Relaxed structures: Mn3P

A uniaxial stress strained Mn3P along [010]. Positive strain is tensile. The atoms and the rest of the lattice relaxed, so that the only stress is the imposed one.

Mn3P (Cmcm), spin-polarized, relaxed in PBEsol (GPAW):
{"group": "Cmcm", "cell": {"a": 3.453, "b": 14.827, "c": 3.45}, "sites": [["Mn", "4c", 0, 0.0558, 0.25], ["Mn", "4c", 0, 0.3069, 0.75], ["Mn", "4c", 0, 0.4467, 0.25], ["P", "4c", 0, 0.1575, 0.75]]}

Mn3P (Cmcm), -0.8% uniaxial strain along [010], spin-polarized, relaxed in PBEsol (GPAW):
{"group": "Cmcm", "cell": {"a": 3.461, "b": 14.709, "c": 3.461}, "sites": [["Mn", "4c", 0, 0.0558, 0.25], ["Mn", "4c", 0, 0.3072, 0.75], ["Mn", "4c", 0, 0.4469, 0.25], ["P", "4c", 0, 0.1573, 0.75]]}

Mn3P (Cmcm), -1.6% uniaxial strain along [010], spin-polarized, relaxed in PBEsol (GPAW):
{"group": "Cmcm", "cell": {"a": 3.469, "b": 14.59, "c": 3.472}, "sites": [["Mn", "4c", 0, 0.0558, 0.25], ["Mn", "4c", 0, 0.3076, 0.75], ["Mn", "4c", 0, 0.447, 0.25], ["P", "4c", 0, 0.1571, 0.75]]}

Mn3P (Cmcm), -2.4% uniaxial strain along [010], spin-polarized, relaxed in PBEsol (GPAW):
{"group": "Cmcm", "cell": {"a": 3.477, "b": 14.472, "c": 3.483}, "sites": [["Mn", "4c", 0, 0.0558, 0.25], ["Mn", "4c", 0, 0.308, 0.75], ["Mn", "4c", 0, 0.4471, 0.25], ["P", "4c", 0, 0.157, 0.75]]}

Mn3P (Cmcm), -2.4% uniaxial strain along [010], other dimensions held, spin-polarized, relaxed in PBEsol (GPAW):
{"group": "Cmcm", "cell": {"a": 3.454, "b": 14.472, "c": 3.45}, "sites": [["Mn", "4c", 0, 0.0559, 0.75], ["Mn", "4c", 0, 0.3077, 0.25], ["Mn", "4c", 0, 0.4466, 0.75], ["P", "4c", 0, 0.158, 0.25]]}
